Relaxed surfaces of SnTi3O8 (Cmmm)

Miller indices refer to the conventional cell with roughly a = 6.5 Å, b = 6.5 Å, c = 6.0 Å. A slab's termination, or an adsorbate's site, needn't be the most stable one. Unless it was free, the lattice is the bulk crystal's, which may come from another functional.

A (100) slab (24 O, 3 Sn and 9 Ti atoms), relaxed in r2SCAN:
36
Lattice="6.0391 0 0 0 6.5597 0 0 0 23.8143" pbc="T T F"
O 0 0 7.445
O 3.02 0 7.424
O 1.577 2.039 8.434
O 4.462 2.039 8.434
O 1.577 4.521 8.434
O 4.462 4.521 8.434
Ti 1.526 0 8.482
Ti 4.514 0 8.482
Sn 0 3.28 8.65
Ti 3.02 3.28 8.811
O 0 0 9.897
O 3.02 0 9.954
O 3.02 3.28 10.611
O 0 3.28 10.664
Sn 0 0 11.907
Ti 3.02 0 11.907
O 1.582 1.368 11.907
O 4.457 1.368 11.907
Ti 1.485 3.28 11.907
Ti 4.554 3.28 11.907
O 1.582 5.192 11.907
O 4.457 5.192 11.907
O 0 3.28 13.15
O 3.02 3.28 13.204
O 0 0 13.917
O 3.02 0 13.861
Ti 3.02 3.28 15.003
Sn 0 3.28 15.164
Ti 1.526 0 15.333
Ti 4.514 0 15.333
O 1.577 2.039 15.381
O 4.462 2.039 15.381
O 1.577 4.521 15.381
O 4.462 4.521 15.381
O 0 0 16.37
O 3.02 0 16.391

A (100) slab with OH added as an adsorbate (1 H, 25 O, 3 Sn and 9 Ti atoms, net moment 1 μB), relaxed in r2SCAN with the first 22 atoms held:
38
Lattice="6.0391 0 0 0 6.5597 0 0 0 23.8143" pbc="T T F"
O 0 0 6.195
O 3.02 0 6.174
Ti 1.526 0 7.232
Ti 4.514 0 7.232
O 1.577 2.039 7.184
O 4.462 2.039 7.184
O 1.577 4.521 7.184
O 4.462 4.521 7.184
Sn 0 3.28 7.4
Ti 3.02 3.28 7.561
O 0 0 8.647
O 3.02 0 8.704
O 0 3.28 9.414
O 3.02 3.28 9.361
Sn 0 0 10.657
Ti 3.02 0 10.657
O 1.582 1.368 10.657
O 4.457 1.368 10.657
Ti 1.485 3.28 10.657
Ti 4.554 3.28 10.657
O 1.582 5.192 10.657
O 4.457 5.192 10.657
O 0 3.276 11.907
O 3.02 3.292 11.882
O 3.019 6.543 12.614
O -0.001 6.536 12.688
Ti 3.022 3.278 13.694
O 1.634 1.972 13.952
O 4.411 1.972 13.955
O 1.606 4.544 14.006
O 4.439 4.543 14.009
Sn 0.003 3.246 14.085
Ti 1.494 6.542 14.134
Ti 4.554 6.544 14.129
O 3.023 6.549 15.143
O 0.002 0.046 15.194
O 0.012 3.154 16.068
H 0.007 2.23 16.356

A (100) slab with OH added as an adsorbate (1 H, 25 O, 3 Sn and 9 Ti atoms, net moment 1 μB), relaxed in r2SCAN with the first 22 atoms held:
38
Lattice="6.0391 0 0 0 6.5597 0 0 0 23.8143" pbc="T T F"
O 0 0 6.195
O 3.02 0 6.174
Ti 1.526 0 7.232
Ti 4.514 0 7.232
O 1.577 2.039 7.184
O 4.462 2.039 7.184
O 1.577 4.521 7.184
O 4.462 4.521 7.184
Sn 0 3.28 7.4
Ti 3.02 3.28 7.561
O 0 0 8.647
O 3.02 0 8.704
O 0 3.28 9.414
O 3.02 3.28 9.361
Sn 0 0 10.657
Ti 3.02 0 10.657
O 1.582 1.368 10.657
O 4.457 1.368 10.657
Ti 1.485 3.28 10.657
Ti 4.554 3.28 10.657
O 1.582 5.192 10.657
O 4.457 5.192 10.657
O 3.018 3.267 11.885
O 6.037 3.254 11.86
O 3.033 0.024 12.577
O 6.038 0.044 12.662
Sn 6.019 3.253 13.846
O 1.516 4.55 14
O 4.481 4.549 13.996
Ti 1.441 0.005 14.076
Ti 4.475 0.005 14.064
O 1.545 2.015 14.133
O 4.452 2.016 14.127
Ti 2.999 3.333 14.381
O 2.992 6.488 15.123
O 6.008 6.528 15.13
O 3.005 3.542 16.153
H 3.01 4.431 16.531

A (100) slab (24 O, 3 Sn and 9 Ti atoms), relaxed in HSE06+D4 with the first 22 atoms held:
36
Lattice="6.0391 0 0 0 6.5597 0 0 0 23.8143" pbc="T T F"
O 0 0 6.195
O 3.02 0 6.174
Ti 1.526 0 7.232
Ti 4.514 0 7.232
O 1.577 2.039 7.184
O 4.462 2.039 7.184
O 1.577 4.521 7.184
O 4.462 4.521 7.184
Sn 0 3.28 7.4
Ti 3.02 3.28 7.561
O 0 0 8.647
O 3.02 0 8.704
O 0 3.28 9.414
O 3.02 3.28 9.361
Sn 0 0 10.657
Ti 3.02 0 10.657
O 1.582 1.368 10.657
O 4.457 1.368 10.657
Ti 1.485 3.28 10.657
Ti 4.554 3.28 10.657
O 1.582 5.192 10.657
O 4.457 5.192 10.657
O 0 3.28 11.875
O 3.02 3.28 11.937
O 3.02 0 12.589
O 0 0 12.653
Ti 3.02 3.28 13.725
Sn 0 3.28 13.878
Ti 1.523 0 14.047
Ti 4.516 0 14.047
O 1.577 2.044 14.088
O 4.462 2.044 14.088
O 1.577 4.516 14.088
O 4.462 4.516 14.088
O 0 0 15.074
O 3.02 0 15.083

A (100) slab with OH added as an adsorbate (1 H, 25 O, 3 Sn and 9 Ti atoms, net moment 1 μB), relaxed in HSE06+D4 with the first 22 atoms held:
38
Lattice="6.0391 0 0 0 6.5597 0 0 0 23.8143" pbc="T T F"
O 0 0 6.195
O 3.02 0 6.174
Ti 1.526 0 7.232
Ti 4.514 0 7.232
O 1.577 2.039 7.184
O 4.462 2.039 7.184
O 1.577 4.521 7.184
O 4.462 4.521 7.184
Sn 0 3.28 7.4
Ti 3.02 3.28 7.561
O 0 0 8.647
O 3.02 0 8.704
O 0 3.28 9.414
O 3.02 3.28 9.361
Sn 0 0 10.657
Ti 3.02 0 10.657
O 1.582 1.368 10.657
O 4.457 1.368 10.657
Ti 1.485 3.28 10.657
Ti 4.554 3.28 10.657
O 1.582 5.192 10.657
O 4.457 5.192 10.657
O 0 3.277 11.877
O 3.02 3.289 11.861
O 3.019 6.543 12.623
O 6.038 6.543 12.703
Ti 3.02 3.273 13.671
O 1.638 1.971 13.911
O 4.403 1.971 13.913
O 1.616 4.554 13.95
O 4.425 4.554 13.951
Sn 0.001 3.255 14.071
Ti 1.471 6.546 14.155
Ti 4.574 6.547 14.153
O 3.021 6.555 15.108
O 0.001 0.043 15.208
O 0.005 3.235 16.022
H 0.002 2.339 16.368
